Relaxed structures from a DFT study of Al on S's site in free-standing monolayer 2H-MoS2

They can include metastable forms and reference structures, such as a clean host or a free molecule. Learned potentials proposed many of the starting structures, and made any amorphous part.

A slab (AlMo36S71, charge +1), relaxed in r2SCAN+rVV10:
108
Lattice="19.0338 0 0 -9.5169 16.4837 0 0 0 19" pbc="T T F"
S 3.265 1.772 7.645
S 1.581 4.685 7.647
S -0.014 1.824 7.685
S 6.364 1.836 7.784
S 9.526 1.834 7.809
S 12.696 1.836 7.812
S 15.877 1.854 7.786
S -1.609 4.547 7.761
S 4.774 4.587 7.766
S 7.941 4.581 7.804
S 11.106 4.579 7.815
S 14.271 4.575 7.81
S -3.182 7.315 7.805
S -0.016 7.348 7.777
S 3.186 7.338 7.784
S 6.353 7.333 7.804
S 9.52 7.327 7.816
S 12.686 7.323 7.817
S -4.765 10.069 7.814
S -1.593 10.077 7.803
S 1.589 10.079 7.8
S 4.766 10.079 7.809
S 7.933 10.075 7.816
S 11.099 10.071 7.817
S -6.359 12.817 7.805
S -3.172 12.812 7.803
S 0.003 12.821 7.806
S 3.179 12.824 7.809
S 6.353 12.824 7.812
S 9.512 12.818 7.811
S -4.746 15.542 7.776
S -7.969 15.564 7.76
S -1.578 15.566 7.8
S 1.593 15.571 7.808
S 4.768 15.573 7.805
S 7.959 15.569 7.785
Mo 1.659 2.786 9.041
Mo 6.338 0.002 9.34
Mo 15.893 0.018 9.343
Mo -0.008 0.064 9.318
Mo -1.537 2.707 9.32
Mo 4.743 2.749 9.307
Mo -0.022 5.474 9.284
Mo 3.166 5.478 9.308
Mo 1.585 8.233 9.341
Mo -6.371 16.475 9.283
Mo 9.519 0.001 9.362
Mo 12.699 0.004 9.364
Mo 7.93 2.748 9.359
Mo 11.109 2.748 9.37
Mo 14.291 2.747 9.366
Mo 6.345 5.494 9.351
Mo 9.518 5.495 9.37
Mo 12.691 5.492 9.373
Mo 15.866 5.476 9.357
Mo -1.592 8.238 9.351
Mo 4.759 8.24 9.359
Mo 7.932 8.242 9.37
Mo 11.103 8.241 9.375
Mo 14.274 8.235 9.369
Mo -3.175 10.987 9.365
Mo 0 10.986 9.359
Mo 3.175 10.989 9.363
Mo 6.349 10.993 9.371
Mo 9.516 10.991 9.373
Mo 12.683 10.991 9.369
Mo -4.764 13.732 9.351
Mo -1.588 13.736 9.359
Mo 1.59 13.738 9.363
Mo 4.768 13.742 9.364
Mo 7.939 13.75 9.366
Mo 11.09 13.749 9.357
S 3.04 1.824 10.812
S 1.514 4.465 10.812
S 6.313 1.837 10.889
S 9.514 1.831 10.92
S 12.702 1.831 10.923
S 15.921 1.832 10.897
S -1.552 4.528 10.882
S 4.742 4.568 10.873
S 7.923 4.576 10.917
S 11.103 4.577 10.929
S 14.285 4.575 10.924
S -3.164 7.312 10.915
S -0.002 7.292 10.876
S 3.162 7.294 10.889
S 6.339 7.32 10.917
S 9.515 7.325 10.929
S 12.692 7.324 10.93
S -4.76 10.072 10.923
S -1.585 10.066 10.915
S 1.585 10.059 10.91
S 4.757 10.07 10.92
S 7.93 10.074 10.929
S 11.103 10.076 10.93
S -6.352 12.835 10.915
S -3.177 12.824 10.915
S 0 12.82 10.915
S 3.177 12.823 10.918
S 6.351 12.832 10.923
S 9.519 12.831 10.924
S -7.956 15.625 10.881
S -4.788 15.582 10.875
S -1.598 15.573 10.909
S 1.591 15.57 10.918
S 4.786 15.583 10.91
S 7.963 15.62 10.896
Al 0.679 2.222 11.355

A slab (AlMo36S71, charge +2, net moment 1 μB), relaxed in HSE06:
108
Lattice="18.902 0 0 -9.451 16.3696 0 0 0 19" pbc="T T F"
S 0 1.812 7.537
S 3.143 1.839 7.561
S 6.297 1.828 7.606
S 9.451 1.826 7.612
S 12.606 1.828 7.607
S 15.759 1.839 7.561
S -1.594 4.548 7.583
S 1.595 4.549 7.583
S 4.728 4.557 7.618
S 7.877 4.552 7.618
S 11.025 4.552 7.618
S 14.175 4.557 7.618
S -3.162 7.264 7.623
S 0 7.267 7.617
S 3.162 7.264 7.623
S 6.305 7.276 7.621
S 9.451 7.277 7.622
S 12.597 7.276 7.622
S -4.732 9.999 7.618
S -1.58 9.995 7.613
S 1.58 9.995 7.613
S 4.732 9.999 7.618
S 7.879 10 7.619
S 11.023 10 7.619
S -6.311 12.728 7.608
S -3.156 12.728 7.606
S 0 12.728 7.607
S 3.156 12.728 7.606
S 6.311 12.728 7.609
S 9.451 12.724 7.611
S -7.91 15.449 7.567
S 7.91 15.449 7.567
S -4.736 15.462 7.597
S -1.578 15.463 7.604
S 1.578 15.463 7.604
S 4.736 15.462 7.597
Mo 0 0.023 9.097
Mo 3.11 0.02 9.119
Mo 6.29 0.006 9.148
Mo 12.613 0.006 9.148
Mo 15.792 0.02 9.12
Mo -1.536 2.719 9.077
Mo 1.537 2.72 9.077
Mo 0 5.424 9.147
Mo 9.451 0.002 9.154
Mo 4.707 2.73 9.151
Mo 7.871 2.731 9.162
Mo 11.031 2.731 9.162
Mo 14.196 2.73 9.152
Mo 3.155 5.444 9.173
Mo 15.748 5.444 9.173
Mo 6.304 5.457 9.171
Mo 9.451 5.457 9.17
Mo 12.598 5.457 9.171
Mo -1.579 8.173 9.165
Mo 1.579 8.173 9.164
Mo 4.73 8.182 9.172
Mo 7.878 8.185 9.172
Mo 11.025 8.185 9.172
Mo 14.172 8.182 9.172
Mo -3.154 10.911 9.16
Mo 0 10.907 9.157
Mo 3.155 10.911 9.16
Mo 6.307 10.915 9.165
Mo 9.451 10.913 9.168
Mo 12.596 10.915 9.165
Mo -4.737 13.644 9.15
Mo -1.58 13.643 9.152
Mo 1.58 13.643 9.152
Mo 4.737 13.644 9.15
Mo 7.886 13.65 9.156
Mo 11.016 13.65 9.156
S 3.08 1.815 10.666
S 6.285 1.816 10.702
S 9.451 1.816 10.707
S 12.618 1.816 10.702
S 15.822 1.814 10.667
S -1.542 4.511 10.727
S 1.542 4.512 10.727
S 4.736 4.537 10.714
S 7.878 4.543 10.718
S 11.024 4.543 10.718
S 14.166 4.537 10.714
S -3.153 7.273 10.716
S 0 7.258 10.702
S 3.154 7.273 10.716
S 6.305 7.276 10.723
S 9.451 7.275 10.722
S 12.597 7.276 10.723
S -4.728 10.009 10.714
S -1.576 10.001 10.707
S 1.576 10.001 10.707
S 4.729 10.009 10.714
S 7.877 10.007 10.719
S 11.026 10.007 10.719
S -6.306 12.743 10.705
S -3.157 12.739 10.701
S 0 12.734 10.699
S 3.157 12.739 10.701
S 6.307 12.743 10.706
S 9.451 12.737 10.711
S -7.907 15.511 10.669
S -4.757 15.476 10.681
S -1.584 15.463 10.697
S 1.584 15.463 10.698
S 4.758 15.476 10.681
S 7.908 15.511 10.669
Al 0.001 2.771 11.463

A slab (AlMo36S71, charge +2, net moment 1 μB), relaxed in HSE06:
108
Lattice="18.902 0 0 -9.451 16.3696 0 0 0 19" pbc="T T F"
S -0.015 1.811 7.526
S 3.183 1.818 7.543
S 1.591 4.575 7.544
S 6.302 1.832 7.625
S 9.453 1.826 7.632
S 12.605 1.828 7.626
S 15.764 1.85 7.589
S -1.604 4.526 7.581
S 4.736 4.553 7.625
S 7.88 4.551 7.635
S 11.025 4.551 7.636
S 14.169 4.55 7.63
S -3.162 7.266 7.628
S -0.008 7.275 7.613
S 3.162 7.269 7.626
S 6.306 7.277 7.636
S 9.451 7.276 7.639
S 12.596 7.274 7.636
S -4.734 9.999 7.632
S -1.581 10.001 7.622
S 1.579 9.999 7.623
S 4.732 10.001 7.632
S 7.879 10.001 7.636
S 11.023 9.999 7.636
S -6.315 12.727 7.628
S -3.155 12.727 7.622
S 0 12.731 7.623
S 3.156 12.731 7.624
S 6.311 12.731 7.626
S 9.451 12.724 7.63
S -7.909 15.446 7.581
S -4.729 15.453 7.613
S -1.577 15.465 7.622
S 1.578 15.465 7.624
S 4.736 15.466 7.617
S 7.909 15.455 7.589
Mo 1.563 2.72 9
Mo 0.013 0.042 9.112
Mo 3.11 0.008 9.13
Mo 15.791 0.023 9.139
Mo -1.534 2.719 9.112
Mo -0.013 5.417 9.13
Mo 6.289 0.007 9.166
Mo 9.451 0.003 9.174
Mo 12.612 0.007 9.169
Mo 4.709 2.735 9.165
Mo 7.873 2.732 9.182
Mo 11.031 2.731 9.182
Mo 14.191 2.732 9.173
Mo 3.148 5.438 9.166
Mo 15.753 5.44 9.176
Mo 6.303 5.458 9.185
Mo 9.452 5.457 9.188
Mo 12.601 5.457 9.186
Mo -1.581 8.176 9.168
Mo 1.575 8.171 9.166
Mo 4.727 8.18 9.183
Mo 7.877 8.185 9.188
Mo 11.025 8.184 9.188
Mo 14.174 8.179 9.182
Mo -3.155 10.91 9.174
Mo -0.001 10.907 9.169
Mo 3.153 10.911 9.174
Mo 6.306 10.916 9.182
Mo 9.451 10.912 9.186
Mo 12.595 10.913 9.182
Mo -4.736 13.64 9.168
Mo -1.58 13.643 9.169
Mo 1.579 13.643 9.17
Mo 4.737 13.647 9.169
Mo 7.886 13.653 9.172
Mo 11.013 13.651 9.176
S 3.063 1.801 10.681
S 6.285 1.82 10.717
S 9.453 1.817 10.728
S 12.616 1.817 10.723
S 15.819 1.823 10.683
S -1.544 4.497 10.695
S 1.516 4.477 10.682
S 4.724 4.546 10.72
S 7.877 4.546 10.736
S 11.028 4.545 10.736
S 14.178 4.542 10.729
S -0.007 7.244 10.696
S -3.146 7.265 10.723
S 3.143 7.26 10.718
S 6.3 7.276 10.736
S 9.451 7.275 10.739
S 12.602 7.275 10.737
S -4.726 10.003 10.728
S -1.576 9.997 10.718
S 1.573 9.994 10.717
S 4.725 10.006 10.728
S 7.875 10.006 10.736
S 11.026 10.005 10.737
S -6.307 12.74 10.723
S -3.156 12.734 10.718
S -0.001 12.731 10.715
S 3.157 12.737 10.718
S 6.307 12.745 10.723
S 9.448 12.736 10.729
S -7.903 15.513 10.695
S -4.755 15.47 10.695
S -1.584 15.463 10.716
S 1.583 15.462 10.718
S 4.758 15.479 10.702
S 7.913 15.517 10.683
Al 0.743 2.234 11.474

A slab (AlMo36S71, charge +1, net moment 2 μB), relaxed in HSE06:
108
Lattice="18.902 0 0 -9.451 16.3696 0 0 0 19" pbc="T T F"
S 0 1.82 7.648
S 3.186 1.809 7.644
S 15.716 1.809 7.644
S 6.315 1.818 7.709
S 9.451 1.819 7.721
S 12.588 1.818 7.709
S -1.586 4.58 7.674
S 1.586 4.58 7.675
S 4.732 4.561 7.721
S 7.879 4.556 7.73
S 11.023 4.556 7.729
S 14.17 4.561 7.721
S -3.161 7.273 7.741
S 0 7.277 7.736
S 3.161 7.272 7.741
S 6.306 7.286 7.744
S 9.451 7.287 7.746
S 12.596 7.286 7.743
S -4.734 10.005 7.75
S -1.579 9.997 7.742
S 1.58 9.997 7.742
S 4.735 10.005 7.75
S -6.317 12.735 7.746
S -3.155 12.723 7.735
S 0 12.722 7.734
S 3.156 12.723 7.736
S 6.317 12.735 7.746
S -4.727 15.448 7.715
S 4.727 15.448 7.715
S -7.916 15.462 7.713
S -1.574 15.452 7.721
S 1.574 15.452 7.721
S 7.917 15.462 7.713
S 7.881 10.011 7.754
S 11.021 10.011 7.754
S 9.451 12.737 7.753
Mo 1.603 2.715 9.146
Mo 17.299 2.715 9.146
Mo 3.13 0.013 9.238
Mo 15.772 0.013 9.238
Mo 0 0.067 9.247
Mo 4.726 2.725 9.245
Mo 14.177 2.725 9.244
Mo 6.298 0.002 9.261
Mo 9.451 -0.002 9.268
Mo 12.604 0.002 9.26
Mo 7.876 2.729 9.269
Mo 11.026 2.729 9.269
Mo 0 5.431 9.253
Mo 3.151 5.441 9.272
Mo 15.751 5.441 9.272
Mo 6.304 5.458 9.281
Mo 9.451 5.459 9.284
Mo 12.598 5.458 9.281
Mo -1.578 8.173 9.287
Mo 1.578 8.173 9.287
Mo 4.729 8.183 9.296
Mo 7.877 8.189 9.298
Mo 11.025 8.189 9.298
Mo 14.173 8.183 9.296
Mo -6.306 10.92 9.3
Mo -3.153 10.91 9.291
Mo 0 10.905 9.287
Mo 3.153 10.91 9.291
Mo 6.307 10.92 9.3
Mo 9.451 10.922 9.306
Mo -4.731 13.644 9.279
Mo -1.577 13.639 9.277
Mo 1.577 13.639 9.277
Mo 4.732 13.644 9.28
Mo -7.887 13.662 9.296
Mo 7.887 13.662 9.296
S 3.112 1.82 10.771
S 6.291 1.818 10.807
S 9.451 1.816 10.817
S 12.611 1.819 10.807
S 15.79 1.82 10.771
S -1.541 4.476 10.818
S 1.541 4.476 10.818
S 4.73 4.529 10.812
S 7.877 4.541 10.827
S 11.026 4.541 10.826
S 14.173 4.529 10.812
S 0 7.247 10.819
S -3.15 7.256 10.832
S 3.15 7.256 10.832
S 6.302 7.269 10.842
S 9.451 7.272 10.843
S 12.6 7.269 10.841
S -4.726 10.005 10.843
S -1.575 9.995 10.836
S 1.576 9.995 10.836
S 4.727 10.005 10.843
S -3.153 12.738 10.83
S 0 12.733 10.827
S 3.153 12.738 10.83
S -6.303 12.751 10.839
S 6.304 12.751 10.839
S -7.894 15.532 10.805
S -4.743 15.478 10.802
S -1.58 15.465 10.816
S 1.581 15.465 10.816
S 4.744 15.478 10.802
S 7.894 15.532 10.805
S 7.876 10.008 10.851
S 11.027 10.008 10.851
S 9.451 12.749 10.851
Al -0.001 2.543 11.356

A slab (AlMo36S71, charge +1), relaxed in HSE06:
108
Lattice="18.902 0 0 -9.451 16.3696 0 0 0 19" pbc="T T F"
S -0.006 1.815 7.217
S 3.159 1.832 7.271
S 6.3 1.829 7.339
S 9.452 1.826 7.347
S 12.604 1.828 7.337
S 15.762 1.847 7.284
S -1.597 4.53 7.283
S 1.591 4.548 7.271
S 4.733 4.551 7.338
S 14.171 4.552 7.34
S -3.159 7.269 7.34
S -0.004 7.276 7.322
S 3.159 7.27 7.339
S -4.731 10 7.349
S -1.579 10.002 7.338
S 1.579 10.001 7.338
S 4.732 10.001 7.347
S -6.31 12.728 7.341
S -3.154 12.729 7.338
S 0 12.732 7.338
S 3.155 12.73 7.337
S 6.311 12.73 7.337
S 9.453 12.725 7.34
S -7.901 15.449 7.284
S -4.727 15.456 7.322
S -1.576 15.464 7.338
S 1.576 15.465 7.337
S 4.73 15.462 7.32
S 7.905 15.455 7.284
S 7.879 4.551 7.353
S 11.026 4.551 7.353
S 6.306 7.276 7.353
S 9.452 7.276 7.358
S 12.598 7.275 7.354
S 7.879 10.001 7.353
S 11.025 10 7.354
Mo 3.116 0.013 8.837
Mo 15.788 0.021 8.835
Mo 0.009 0.056 8.793
Mo -1.522 2.707 8.793
Mo 1.531 2.703 8.751
Mo -0.006 5.42 8.836
Mo 6.289 0.006 8.878
Mo 9.451 0.003 8.888
Mo 12.613 0.006 8.877
Mo 4.706 2.734 8.875
Mo 7.872 2.73 8.896
Mo 11.033 2.73 8.895
Mo 14.197 2.731 8.876
Mo 3.146 5.437 8.875
Mo 15.759 5.438 8.88
Mo 6.299 5.456 8.9
Mo 9.452 5.457 8.905
Mo 12.605 5.455 8.9
Mo -1.577 8.174 8.88
Mo 1.575 8.172 8.878
Mo 4.725 8.18 8.896
Mo 7.877 8.185 8.905
Mo 11.027 8.185 8.906
Mo 14.178 8.18 8.898
Mo -6.304 10.916 8.898
Mo -3.153 10.912 8.89
Mo 0 10.909 8.884
Mo 3.153 10.912 8.888
Mo 6.305 10.918 8.896
Mo 9.452 10.917 8.9
Mo -4.735 13.645 8.88
Mo -1.579 13.643 8.884
Mo 1.579 13.644 8.883
Mo 4.737 13.648 8.877
Mo 7.889 13.657 8.876
Mo 11.014 13.656 8.881
S 3.05 1.814 10.376
S 6.279 1.819 10.43
S 9.453 1.817 10.441
S 12.625 1.817 10.431
S 15.841 1.819 10.379
S -1.529 4.474 10.388
S 1.52 4.462 10.377
S 4.714 4.541 10.435
S 7.873 4.544 10.45
S 11.032 4.543 10.449
S 14.19 4.537 10.436
S -0.003 7.238 10.407
S -3.139 7.258 10.434
S 3.139 7.256 10.43
S 6.297 7.275 10.45
S -4.724 10.005 10.443
S -1.573 9.995 10.431
S 1.574 9.993 10.429
S 4.725 10.006 10.441
S 7.875 10.01 10.449
S -6.31 12.75 10.434
S -3.156 12.738 10.431
S 0.001 12.732 10.43
S 3.159 12.739 10.429
S 9.449 12.748 10.436
S 6.311 12.753 10.431
S -7.916 15.536 10.389
S -4.759 15.477 10.408
S -1.585 15.464 10.429
S 1.586 15.464 10.429
S 4.763 15.482 10.405
S 7.921 15.537 10.378
S 9.451 7.275 10.455
S 12.607 7.273 10.451
S 11.027 10.009 10.451
Al 0.704 2.219 11.783

A slab (AlMo36S71, charge +1), relaxed in HSE06:
108
Lattice="18.902 0 0 -9.451 16.3696 0 0 0 19" pbc="T T F"
S 0 1.825 7.637
S 3.183 1.816 7.643
S 15.718 1.816 7.643
S 6.313 1.82 7.707
S 9.451 1.821 7.719
S 12.589 1.821 7.708
S -1.585 4.57 7.679
S 1.585 4.569 7.679
S 4.732 4.56 7.72
S 7.88 4.556 7.727
S 11.023 4.556 7.728
S 14.171 4.56 7.721
S -3.159 7.27 7.739
S 0 7.27 7.737
S 3.16 7.27 7.738
S 6.306 7.284 7.74
S 9.451 7.286 7.742
S 12.597 7.284 7.741
S -4.733 10.003 7.745
S -1.579 9.994 7.739
S 1.579 9.994 7.738
S 4.734 10.003 7.744
S 7.88 10.01 7.747
S 11.022 10.01 7.747
S -6.315 12.733 7.736
S -3.154 12.722 7.729
S 0 12.72 7.729
S 3.154 12.722 7.729
S 6.315 12.734 7.736
S 9.451 12.736 7.742
S -4.724 15.449 7.706
S 4.724 15.449 7.707
S -7.912 15.461 7.695
S -1.573 15.453 7.716
S 1.573 15.453 7.716
S 7.912 15.461 7.695
Mo 3.131 0.017 9.226
Mo 15.771 0.016 9.227
Mo 0.002 0.068 9.222
Mo 1.597 2.7 9.151
Mo 4.724 2.725 9.244
Mo 14.178 2.725 9.245
Mo 17.304 2.701 9.151
Mo 6.298 0.002 9.255
Mo 9.451 -0.001 9.264
Mo 12.604 0.002 9.256
Mo 7.876 2.729 9.267
Mo 11.026 2.729 9.268
Mo 0 5.423 9.254
Mo 3.152 5.44 9.27
Mo 15.752 5.44 9.272
Mo 6.304 5.458 9.279
Mo 9.451 5.459 9.282
Mo 12.598 5.458 9.28
Mo -1.578 8.171 9.285
Mo 1.578 8.171 9.285
Mo 4.729 8.182 9.291
Mo 7.877 8.19 9.293
Mo 11.025 8.19 9.294
Mo 14.174 8.182 9.293
Mo -6.306 10.921 9.293
Mo -3.153 10.909 9.286
Mo 0 10.904 9.283
Mo 3.153 10.91 9.285
Mo 6.307 10.921 9.292
Mo 9.451 10.923 9.297
Mo -4.731 13.644 9.271
Mo -1.577 13.639 9.271
Mo 1.577 13.639 9.271
Mo 4.732 13.644 9.271
Mo -7.887 13.664 9.283
Mo 7.887 13.664 9.282
S 3.112 1.812 10.771
S 6.291 1.817 10.804
S 9.451 1.816 10.814
S 12.611 1.817 10.805
S 15.791 1.812 10.771
S -1.547 4.472 10.818
S 1.55 4.473 10.817
S 4.73 4.53 10.811
S 7.877 4.541 10.825
S 11.025 4.541 10.825
S 14.173 4.53 10.813
S 0 7.244 10.817
S -3.15 7.256 10.831
S 3.15 7.256 10.829
S 6.303 7.271 10.837
S 9.451 7.274 10.839
S 12.599 7.271 10.839
S -4.727 10.006 10.838
S -1.576 9.995 10.832
S 1.576 9.995 10.832
S 4.727 10.006 10.837
S 7.876 10.01 10.844
S 11.026 10.01 10.844
S -3.154 12.739 10.823
S 0 12.733 10.821
S 3.154 12.738 10.823
S -6.305 12.754 10.83
S 6.306 12.754 10.829
S 9.451 12.753 10.839
S -7.899 15.54 10.789
S -4.746 15.478 10.793
S -1.581 15.464 10.81
S 1.581 15.464 10.811
S 4.746 15.477 10.794
S 7.9 15.54 10.788
Al 0.003 2.559 11.363

A slab (AlMo36S71, net moment 3 μB), relaxed in HSE06:
108
Lattice="18.902 0 0 -9.451 16.3696 0 0 0 19" pbc="T T F"
S 0.001 1.818 7.709
S 3.178 1.812 7.727
S 15.725 1.813 7.725
S -1.583 4.573 7.726
S 1.584 4.574 7.726
S -7.856 15.439 7.728
S 7.857 15.439 7.726
S 6.308 1.821 7.786
S 9.451 1.821 7.796
S 12.594 1.821 7.784
S 4.731 4.55 7.784
S 7.878 4.548 7.797
S 11.024 4.548 7.796
S 14.171 4.55 7.782
S -3.156 7.28 7.784
S 0 7.287 7.776
S 3.156 7.28 7.785
S 6.303 7.276 7.797
S 9.451 7.275 7.801
S 12.599 7.277 7.796
S -4.727 10.003 7.796
S -1.577 10.007 7.789
S 1.576 10.007 7.789
S 4.727 10.002 7.795
S 7.876 10.001 7.797
S 11.026 10.001 7.797
S -6.299 12.725 7.786
S -3.149 12.729 7.791
S -0.001 12.732 7.792
S 3.148 12.729 7.789
S 6.299 12.724 7.784
S 9.452 12.725 7.784
S -4.716 15.455 7.778
S -1.572 15.46 7.79
S 1.571 15.459 7.789
S 4.716 15.454 7.775
Mo 1.581 2.732 9.229
Mo 17.322 2.731 9.229
Mo 9.451 16.363 9.229
Mo 3.138 0.007 9.299
Mo 6.3 0.002 9.332
Mo 9.451 0 9.34
Mo 12.602 0.001 9.329
Mo 15.764 0.007 9.297
Mo 4.718 2.725 9.32
Mo 7.874 2.728 9.343
Mo 11.029 2.728 9.341
Mo 14.185 2.725 9.317
Mo 0 5.443 9.297
Mo -3.143 5.451 9.318
Mo 3.144 5.451 9.319
Mo 6.299 5.455 9.341
Mo 9.451 5.456 9.347
Mo 12.603 5.455 9.34
Mo -4.724 8.183 9.341
Mo -1.576 8.183 9.33
Mo 1.576 8.183 9.33
Mo 4.725 8.183 9.342
Mo 7.876 8.185 9.347
Mo 11.027 8.185 9.347
Mo -6.302 10.915 9.343
Mo -3.15 10.913 9.341
Mo 0 10.912 9.338
Mo 3.15 10.913 9.34
Mo 6.302 10.915 9.342
Mo 9.451 10.915 9.341
Mo -7.877 13.65 9.32
Mo -4.727 13.641 9.332
Mo -1.576 13.642 9.339
Mo 1.576 13.642 9.338
Mo 4.727 13.641 9.33
Mo 7.877 13.65 9.319
S 3.094 1.816 10.845
S 15.807 1.816 10.843
S -1.545 4.5 10.843
S 1.545 4.501 10.844
S -7.902 15.51 10.845
S 7.9 15.509 10.843
S 6.285 1.818 10.88
S 9.452 1.818 10.889
S 12.617 1.818 10.878
S 4.712 4.54 10.873
S 7.872 4.545 10.892
S 11.031 4.545 10.891
S 14.19 4.539 10.871
S -3.142 7.262 10.878
S 0 7.255 10.862
S 3.142 7.262 10.879
S 6.297 7.273 10.892
S 9.451 7.275 10.895
S 12.606 7.272 10.891
S -4.724 10.003 10.889
S -1.574 9.998 10.884
S 1.574 9.998 10.884
S 4.725 10.004 10.889
S 7.876 10.008 10.892
S 11.026 10.008 10.892
S -6.308 12.745 10.88
S -3.154 12.735 10.885
S 0 12.732 10.886
S 3.155 12.735 10.884
S 6.308 12.745 10.879
S 9.45 12.747 10.873
S -4.744 15.471 10.865
S -1.58 15.462 10.885
S 1.581 15.462 10.884
S 4.743 15.47 10.862
Al 0.006 1.817 11.291

A slab (AlMo36S71, net moment 1 μB), relaxed in HSE06:
108
Lattice="18.902 0 0 -9.451 16.3696 0 0 0 19" pbc="T T F"
S -0.006 1.823 7.718
S 3.179 1.812 7.728
S 15.723 1.814 7.73
S -1.584 4.573 7.731
S 1.582 4.574 7.735
S -7.857 15.441 7.729
S 7.856 15.441 7.734
S 6.308 1.822 7.786
S 9.451 1.82 7.797
S 12.592 1.82 7.787
S 7.877 4.549 7.799
S 11.023 4.549 7.799
S 4.73 4.551 7.787
S 14.17 4.551 7.786
S -3.155 7.282 7.788
S 0 7.284 7.784
S 3.155 7.28 7.791
S 6.302 7.277 7.801
S 9.45 7.276 7.804
S 12.599 7.278 7.799
S -4.727 10.003 7.799
S -1.575 10.006 7.794
S 1.577 10.006 7.796
S 4.727 10.003 7.802
S 7.876 10.002 7.802
S 11.025 10.002 7.8
S -6.301 12.725 7.788
S -3.147 12.727 7.792
S 0.002 12.73 7.796
S 3.149 12.728 7.796
S 6.299 12.725 7.791
S 9.45 12.727 7.789
S -4.712 15.452 7.774
S -1.569 15.458 7.791
S 1.573 15.458 7.794
S 4.717 15.455 7.784
Mo 1.582 2.725 9.234
Mo 17.309 2.735 9.238
Mo -9.448 16.367 9.234
Mo 3.145 0.004 9.297
Mo 6.301 0.001 9.331
Mo 9.451 0 9.343
Mo 12.602 0.002 9.336
Mo 15.765 0.006 9.305
Mo 4.718 2.725 9.322
Mo 7.874 2.728 9.344
Mo 11.027 2.728 9.344
Mo 14.181 2.725 9.322
Mo 0.002 5.44 9.306
Mo -3.145 5.454 9.322
Mo 3.144 5.45 9.325
Mo 6.299 5.456 9.344
Mo 9.451 5.456 9.35
Mo 12.602 5.456 9.343
Mo -4.725 8.184 9.345
Mo -1.576 8.183 9.336
Mo 1.576 8.183 9.337
Mo 4.725 8.183 9.348
Mo -6.302 10.916 9.345
Mo -3.15 10.913 9.344
Mo 0 10.912 9.344
Mo 3.15 10.913 9.347
Mo 6.302 10.915 9.348
Mo 9.451 10.915 9.345
Mo -4.726 13.641 9.331
Mo -1.575 13.641 9.341
Mo 1.576 13.641 9.344
Mo 4.727 13.641 9.337
Mo -7.877 13.651 9.323
Mo 7.878 13.651 9.325
Mo 7.875 8.185 9.351
Mo 11.026 8.186 9.35
S 3.098 1.808 10.849
S 15.799 1.819 10.849
S -1.552 4.503 10.848
S 1.547 4.498 10.85
S -7.894 15.515 10.849
S 7.902 15.511 10.85
S 6.286 1.817 10.88
S 9.45 1.818 10.891
S 12.614 1.819 10.883
S 4.713 4.538 10.877
S 7.872 4.544 10.894
S 11.03 4.545 10.894
S 14.188 4.54 10.875
S -3.144 7.263 10.884
S 0 7.254 10.869
S 3.143 7.261 10.885
S 6.298 7.272 10.896
S 9.451 7.275 10.899
S 12.605 7.273 10.894
S -4.725 10.005 10.892
S -1.575 9.998 10.889
S 1.574 9.998 10.891
S 4.725 10.004 10.895
S 7.877 10.008 10.897
S 11.026 10.009 10.895
S -6.307 12.747 10.881
S -3.154 12.735 10.887
S -0.001 12.732 10.89
S 3.154 12.736 10.891
S 6.308 12.746 10.885
S 9.452 12.748 10.878
S -4.74 15.469 10.864
S -1.58 15.462 10.886
S 1.58 15.462 10.889
S 4.743 15.471 10.869
Al 0.125 1.755 11.282
